Relaxed structures: Pnma Co2Si(101) on P63/mmc MnAs(10-10)

2 cells of Co2Si(101) on 3 of MnAs(10-10), with [010] along [1-210]; the film is strained by +2.1% and +0.7% in the plane and −1.0% along its normal. The learned potential PET-MAD placed the film on the substrate, for up to three pairs of terminations. DFT then relaxed up to 6 Å on each side of the interface, with the rest of the substrate held and the rest of the film rigid, and the same atoms of each slab alone.

The strained slab of Pnma Co2Si(101) alone (48 Co and 24 Si atoms), relaxed in r2SCAN+rVV10:
72
Lattice="3.736 0 0 0 17.0574 0 0 0 24" pbc="T T F"
Co 3.734 1.447 6.828
Co 3.734 9.976 6.828
Si 1.866 5.416 6.942
Si 1.866 13.944 6.942
Co 1.866 0.147 7.192
Co 3.734 6.726 7.16
Co 1.866 8.675 7.193
Co 3.734 15.255 7.16
Si 1.866 2.643 7.427
Co 3.734 4.132 7.375
Si 1.866 11.172 7.427
Co 3.734 12.66 7.375
Si 3.734 0.012 8.544
Si 3.734 8.541 8.544
Co 1.866 6.893 8.813
Co 1.866 15.421 8.813
Co 3.734 2.391 9.07
Co 1.866 4.201 9.126
Co 3.734 10.919 9.07
Co 1.866 12.729 9.126
Si 3.734 5.545 9.252
Si 3.734 14.073 9.252
Co 1.866 0.716 9.657
Co 1.866 9.245 9.657
Co 3.734 7.489 10.512
Co 3.734 16.018 10.512
Si 1.866 2.677 10.807
Si 1.866 11.205 10.807
Co 3.734 4.003 10.973
Co 1.867 5.821 10.992
Co 3.734 12.531 10.973
Co 1.867 14.349 10.992
Co 3.734 1.378 11.297
Co 3.734 9.906 11.297
Si 1.866 8.144 11.63
Si 1.866 16.673 11.63
Si 3.735 5.867 12.361
Si 3.735 14.396 12.361
Co 1.866 4.075 12.708
Co 1.866 12.604 12.708
Co 1.865 1.453 13.041
Co 3.734 8.159 12.983
Co 1.865 9.981 13.041
Co 3.734 16.688 12.983
Si 3.734 2.776 13.183
Si 3.734 11.304 13.183
Co 1.866 6.475 13.485
Co 1.866 15.003 13.485
Co 3.733 4.74 14.344
Co 3.733 13.269 14.344
Si 1.866 8.427 14.736
Si 1.866 16.955 14.736
Co 3.733 1.233 14.88
Co 1.868 3.078 14.924
Co 3.733 9.762 14.88
Co 1.868 11.607 14.924
Co 3.734 7.096 15.15
Co 3.734 15.625 15.15
Si 1.865 5.44 15.465
Si 1.865 13.969 15.465
Si 3.734 2.86 16.494
Si 3.734 11.389 16.494
Co 1.866 1.342 16.636
Co 1.866 9.871 16.636
Co 3.734 5.322 16.795
Co 1.867 7.255 16.847
Co 3.734 13.85 16.795
Co 1.867 15.784 16.847
Si 3.735 0.009 16.975
Si 3.735 8.538 16.975
Co 1.865 3.962 17.163
Co 1.865 12.49 17.163

The strained slab of Pnma Co2Si(101) alone (48 Co and 24 Si atoms), relaxed in r2SCAN+rVV10:
72
Lattice="3.736 0 0 0 17.0574 0 0 0 24" pbc="T T F"
Si 1.863 0.255 6.669
Si 1.863 8.784 6.669
Co 3.731 7.032 6.942
Co 3.731 15.56 6.942
Co 1.863 2.562 7.223
Co 3.731 4.347 7.248
Si 1.863 5.623 7.181
Co 1.863 11.091 7.223
Co 3.731 12.876 7.248
Si 1.863 14.151 7.181
Co 3.731 0.794 7.713
Co 3.731 9.323 7.713
Co 1.863 7.588 8.586
Co 1.863 16.116 8.586
Si 3.731 2.798 8.832
Si 3.731 11.327 8.832
Co 3.731 5.949 9.047
Co 3.731 14.478 9.047
Co 1.863 4.146 9.051
Co 1.863 12.674 9.051
Co 1.863 1.495 9.329
Co 1.863 10.023 9.329
Si 3.731 8.27 9.703
Si 3.731 16.799 9.703
Si 1.863 5.991 10.416
Si 1.863 14.52 10.416
Co 3.731 4.234 10.744
Co 3.731 12.763 10.744
Co 3.731 1.6 11.065
Co 1.863 8.29 11.054
Co 3.731 10.129 11.065
Co 1.863 16.818 11.054
Si 1.863 2.922 11.235
Si 1.863 11.451 11.235
Co 3.731 6.614 11.574
Co 3.731 15.142 11.574
Co 1.862 4.921 12.421
Co 1.862 13.45 12.421
Si 3.732 0.048 12.76
Si 3.732 8.577 12.76
Co 1.863 1.369 12.936
Co 1.863 9.898 12.936
Co 3.731 3.211 12.952
Co 3.731 11.74 12.952
Co 1.863 7.284 13.247
Co 1.863 15.813 13.247
Si 3.732 5.5 13.569
Si 3.732 14.029 13.569
Si 1.864 3.232 14.282
Si 1.864 11.761 14.282
Co 3.731 1.451 14.663
Co 3.731 9.98 14.663
Co 1.864 5.543 14.943
Co 1.864 14.072 14.943
Co 3.73 7.33 14.962
Co 3.73 15.859 14.962
Si 1.864 0.151 15.162
Si 1.864 8.68 15.162
Co 3.731 3.896 15.419
Co 3.731 12.425 15.419
Co 1.861 2.151 16.27
Co 1.861 10.68 16.27
Co 3.734 0.426 16.758
Si 3.731 5.838 16.751
Co 1.86 7.11 16.758
Co 3.734 8.955 16.758
Si 3.731 14.366 16.751
Co 1.86 15.638 16.758
Co 1.867 4.436 17.046
Co 1.867 12.964 17.046
Si 3.729 2.711 17.325
Si 3.729 11.24 17.325

The strained slab of Pnma Co2Si(101) alone (48 Co and 24 Si atoms), relaxed in r2SCAN+rVV10:
72
Lattice="3.736 0 0 0 17.0574 0 0 0 24" pbc="T T F"
Si 3.732 4.226 6.479
Si 3.732 12.752 6.479
Co 1.864 5.51 6.647
Co 3.732 7.387 6.646
Co 1.864 14.037 6.646
Co 3.732 15.92 6.646
Co 1.864 2.88 6.856
Co 1.864 11.406 6.856
Si 3.732 1.139 7.163
Si 3.731 9.668 7.163
Si 1.864 7.419 7.907
Si 1.864 15.947 7.905
Co 3.732 5.674 8.304
Co 3.732 14.203 8.302
Co 1.864 1.178 8.563
Co 3.732 2.985 8.585
Co 1.863 9.706 8.564
Co 3.732 11.514 8.586
Si 1.864 4.336 8.709
Si 1.864 12.865 8.709
Co 3.732 8.063 9.091
Co 3.732 16.592 9.091
Co 1.864 6.312 9.932
Co 1.864 14.842 9.931
Si 3.732 1.477 10.289
Si 3.732 10.005 10.29
Co 1.864 2.816 10.441
Co 1.864 11.345 10.442
Co 3.732 4.632 10.461
Co 3.732 13.162 10.461
Co 1.863 0.17 10.762
Co 1.863 8.698 10.762
Si 3.732 6.938 11.085
Si 3.732 15.466 11.085
Si 1.865 4.673 11.821
Si 1.865 13.202 11.821
Co 3.732 2.891 12.16
Co 3.732 11.42 12.16
Co 3.731 0.254 12.478
Co 1.864 6.952 12.455
Co 3.731 8.783 12.478
Co 1.864 15.48 12.455
Si 1.864 1.593 12.63
Si 1.864 10.121 12.63
Co 3.732 5.256 12.998
Co 3.732 13.785 12.998
Co 1.862 3.582 13.818
Co 1.862 12.11 13.818
Si 3.732 7.242 14.196
Si 3.732 15.771 14.196
Co 1.863 0.035 14.331
Co 3.732 1.862 14.322
Co 1.863 8.564 14.331
Co 3.732 10.39 14.322
Co 1.863 5.935 14.657
Co 1.863 14.464 14.657
Si 3.732 4.183 15.031
Si 3.732 12.712 15.031
Si 1.865 1.982 15.6
Si 1.865 10.511 15.6
Co 3.73 0.181 16.094
Co 3.73 8.71 16.094
Co 1.864 4.199 16.338
Co 3.732 6.086 16.298
Co 1.864 12.728 16.338
Co 3.732 14.615 16.298
Si 1.863 7.393 16.508
Si 1.863 15.922 16.508
Co 3.732 2.539 16.74
Co 3.732 11.068 16.74
Co 1.862 0.924 17.473
Co 1.862 9.453 17.473
